Relaxed structures from a DFT study of CH3C(C)CH3 adsorbed on Al-terminated γ-TiAl(110)

They can include metastable forms and reference structures, such as a clean host or a free molecule. Learned potentials proposed many of the starting structures, and made any amorphous part.

A slab (Al48C4H6Ti36), relaxed in rev-vdW-DF2 with the first 48 atoms held:
94
Lattice="12.1905 0 0 -4.0635 11.2331 0 0 0 25" pbc="T T F"
Al 0 1.404 6
Al 4.064 1.404 6
Al 8.127 1.404 6
Al 0 4.212 6
Al 4.064 4.212 6
Al 8.127 4.212 6
Al 0 7.021 6
Al 4.064 7.021 6
Al 8.127 7.021 6
Al 0 9.829 6
Al 4.064 9.829 6
Al 8.127 9.829 6
Ti 2.032 0 7.404
Ti 6.095 0 7.404
Ti 10.159 0 7.404
Ti 2.032 2.808 7.404
Ti 6.095 2.808 7.404
Ti 10.159 2.808 7.404
Ti -2.032 5.617 7.404
Ti 2.032 5.617 7.404
Ti 6.095 5.617 7.404
Ti -2.032 8.425 7.404
Ti 2.032 8.425 7.404
Ti 6.095 8.425 7.404
Al 0 1.404 8.808
Al 4.064 1.404 8.808
Al 8.127 1.404 8.808
Al 0 4.212 8.808
Al 4.064 4.212 8.808
Al 8.127 4.212 8.808
Al 0 7.021 8.808
Al 4.064 7.021 8.808
Al 8.127 7.021 8.808
Al 0 9.829 8.808
Al 4.064 9.829 8.808
Al 8.127 9.829 8.808
Ti 2.032 0 10.212
Ti 6.095 0 10.212
Ti 10.159 0 10.212
Ti 2.032 2.808 10.212
Ti 6.095 2.808 10.212
Ti 10.159 2.808 10.212
Ti -2.032 5.617 10.212
Ti 2.032 5.617 10.212
Ti 6.095 5.617 10.212
Ti -2.032 8.425 10.212
Ti 2.032 8.425 10.212
Ti 6.095 8.425 10.212
Al 0.001 1.4 11.628
Al 4.06 1.407 11.627
Al 8.127 1.405 11.635
Al 0.001 4.225 11.636
Al 4.063 4.215 11.623
Al 8.126 4.209 11.63
Al 0.003 7.02 11.649
Al 4.049 7.021 11.638
Al 8.133 7.019 11.638
Al 0 9.815 11.634
Al 4.063 9.832 11.624
Al 8.125 9.826 11.63
Ti 6.069 0.001 13.029
Ti 2.014 2.813 13.027
Ti 6.088 2.815 13.038
Ti 10.182 2.81 13.041
Ti -2.017 11.222 13.034
Ti 6.104 11.226 13.042
Ti 2.056 5.621 13.077
Ti 10.138 5.617 13.064
Ti 6.103 5.652 13.091
Ti -2.049 8.418 13.066
Ti 2.056 8.422 13.074
Ti 6.099 8.389 13.091
Al 4.034 4.18 14.323
Al 8.146 4.177 14.347
Al 4.034 9.869 14.32
Al 8.149 9.851 14.349
Al 0.006 1.398 14.361
Al 4.058 1.407 14.358
Al 8.125 1.404 14.35
Al 0.003 4.222 14.36
Al 0.014 7.019 14.369
Al 8.159 7.018 14.424
Al 0 9.818 14.359
Al 3.98 7.023 14.615
C 6.061 7.019 14.739
C 5.55 7.022 16.109
H 5.532 4.849 16.392
H 5.529 9.197 16.383
C 5.679 5.776 16.968
C 5.68 8.273 16.962
H 6.7 5.719 17.4
H 6.702 8.333 17.39
H 4.97 5.791 17.811
H 4.974 8.26 17.807

A slab (Al48C4H6Ti36), relaxed in rev-vdW-DF2 with the first 48 atoms held:
94
Lattice="12.1905 0 0 -4.0635 11.2331 0 0 0 25" pbc="T T F"
Al 0 1.404 6
Al 4.064 1.404 6
Al 8.127 1.404 6
Al 0 4.212 6
Al 4.064 4.212 6
Al 8.127 4.212 6
Al 0 7.021 6
Al 4.064 7.021 6
Al 8.127 7.021 6
Al 0 9.829 6
Al 4.064 9.829 6
Al 8.127 9.829 6
Ti 2.032 0 7.404
Ti 6.095 0 7.404
Ti 10.159 0 7.404
Ti 2.032 2.808 7.404
Ti 6.095 2.808 7.404
Ti 10.159 2.808 7.404
Ti -2.032 5.617 7.404
Ti 2.032 5.617 7.404
Ti 6.095 5.617 7.404
Ti -2.032 8.425 7.404
Ti 2.032 8.425 7.404
Ti 6.095 8.425 7.404
Al 0 1.404 8.808
Al 4.064 1.404 8.808
Al 8.127 1.404 8.808
Al 0 4.212 8.808
Al 4.064 4.212 8.808
Al 8.127 4.212 8.808
Al 0 7.021 8.808
Al 4.064 7.021 8.808
Al 8.127 7.021 8.808
Al 0 9.829 8.808
Al 4.064 9.829 8.808
Al 8.127 9.829 8.808
Ti 2.032 0 10.212
Ti 6.095 0 10.212
Ti 10.159 0 10.212
Ti 2.032 2.808 10.212
Ti 6.095 2.808 10.212
Ti 10.159 2.808 10.212
Ti -2.032 5.617 10.212
Ti 2.032 5.617 10.212
Ti 6.095 5.617 10.212
Ti -2.032 8.425 10.212
Ti 2.032 8.425 10.212
Ti 6.095 8.425 10.212
Al 0.001 1.402 11.623
Al 4.063 1.392 11.636
Al 8.128 1.407 11.63
Al 0.004 4.209 11.627
Al 4.063 4.216 11.629
Al 8.127 4.212 11.635
Al 0.001 7.034 11.635
Al 4.066 7.024 11.63
Al 8.127 7.017 11.624
Al -0.003 9.829 11.649
Al 4.058 9.83 11.638
Al 8.141 9.828 11.639
Ti 2.049 2.803 13.027
Ti 6.072 2.805 13.041
Ti 10.167 2.801 13.038
Ti -2.005 5.615 13.029
Ti 2.017 5.627 13.034
Ti 6.087 5.623 13.042
Ti 6.116 -0.001 13.064
Ti -2.056 8.426 13.074
Ti 2.049 8.431 13.066
Ti 6.092 8.46 13.092
Ti -2.057 11.228 13.077
Ti 6.088 11.197 13.09
Al 0.029 1.436 14.322
Al 8.108 1.438 14.347
Al 4.042 6.997 14.35
Al 8.156 6.98 14.32
Al 4.06 1.393 14.36
Al 0.006 4.209 14.358
Al 4.058 4.217 14.361
Al 8.13 4.211 14.351
Al 0 7.031 14.359
Al -0.014 9.829 14.369
Al 4.032 9.831 14.424
Al 8.211 9.826 14.616
C 6.13 9.833 14.739
C 6.641 9.832 16.109
H 10.728 0.774 16.389
H 6.663 7.659 16.389
C 6.51 8.585 16.965
C 6.511 11.081 16.964
H 5.486 8.524 17.389
H 5.489 11.142 17.392
H 7.212 8.6 17.813
H 7.216 11.065 17.81

A slab (Al48C4H6Ti36), relaxed in rev-vdW-DF2 with the first 48 atoms held:
94
Lattice="12.1905 0 0 -4.0635 11.2331 0 0 0 25" pbc="T T F"
Al 0 1.404 6
Al 4.064 1.404 6
Al 8.127 1.404 6
Al 0 4.212 6
Al 4.064 4.212 6
Al 8.127 4.212 6
Al 0 7.021 6
Al 4.064 7.021 6
Al 8.127 7.021 6
Al 0 9.829 6
Al 4.064 9.829 6
Al 8.127 9.829 6
Ti 2.032 0 7.404
Ti 6.095 0 7.404
Ti 10.159 0 7.404
Ti 2.032 2.808 7.404
Ti 6.095 2.808 7.404
Ti 10.159 2.808 7.404
Ti -2.032 5.617 7.404
Ti 2.032 5.617 7.404
Ti 6.095 5.617 7.404
Ti -2.032 8.425 7.404
Ti 2.032 8.425 7.404
Ti 6.095 8.425 7.404
Al 0 1.404 8.808
Al 4.064 1.404 8.808
Al 8.127 1.404 8.808
Al 0 4.212 8.808
Al 4.064 4.212 8.808
Al 8.127 4.212 8.808
Al 0 7.021 8.808
Al 4.064 7.021 8.808
Al 8.127 7.021 8.808
Al 0 9.829 8.808
Al 4.064 9.829 8.808
Al 8.127 9.829 8.808
Ti 2.032 0 10.212
Ti 6.095 0 10.212
Ti 10.159 0 10.212
Ti 2.032 2.808 10.212
Ti 6.095 2.808 10.212
Ti 10.159 2.808 10.212
Ti -2.032 5.617 10.212
Ti 2.032 5.617 10.212
Ti 6.095 5.617 10.212
Ti -2.032 8.425 10.212
Ti 2.032 8.425 10.212
Ti 6.095 8.425 10.212
Al -0.005 1.396 11.636
Al 4.064 1.401 11.628
Al 8.13 1.403 11.634
Al -0.001 4.202 11.628
Al 4.064 4.222 11.628
Al 8.127 4.213 11.638
Al -0.001 7.024 11.628
Al 4.069 7.029 11.636
Al 8.124 7.022 11.634
Al 0 9.829 11.637
Al 4.072 9.829 11.63
Al 8.118 9.829 11.63
Ti 2.051 2.802 13.025
Ti 6.069 2.817 13.035
Ti -2.005 5.608 13.035
Ti 2.013 5.623 13.025
Ti 2.034 0.002 13.057
Ti 6.098 0.008 13.054
Ti 10.165 2.784 13.053
Ti 6.089 5.641 13.053
Ti -2.034 8.417 13.054
Ti 2.03 8.422 13.057
Ti 6.105 8.452 13.125
Ti 6.085 11.207 13.125
Al 0.052 1.427 14.349
Al 8.076 1.442 14.343
Al 4.012 6.998 14.349
Al 8.178 6.983 14.343
Al 4.062 1.403 14.357
Al 0.009 4.203 14.357
Al 4.055 4.222 14.357
Al 8.127 4.213 14.354
Al 0.001 7.022 14.357
Al 0 9.829 14.364
Al 3.984 9.829 14.362
Al 8.206 9.828 14.362
C 6.095 9.829 14.929
C 6.096 9.831 16.306
H 8.21 9.324 16.643
H 3.978 10.329 16.641
C 7.34 9.777 17.154
C 4.853 9.888 17.155
H 4.567 8.869 17.476
H 7.634 10.799 17.46
H 7.17 9.196 18.075
H 5.021 10.483 18.068
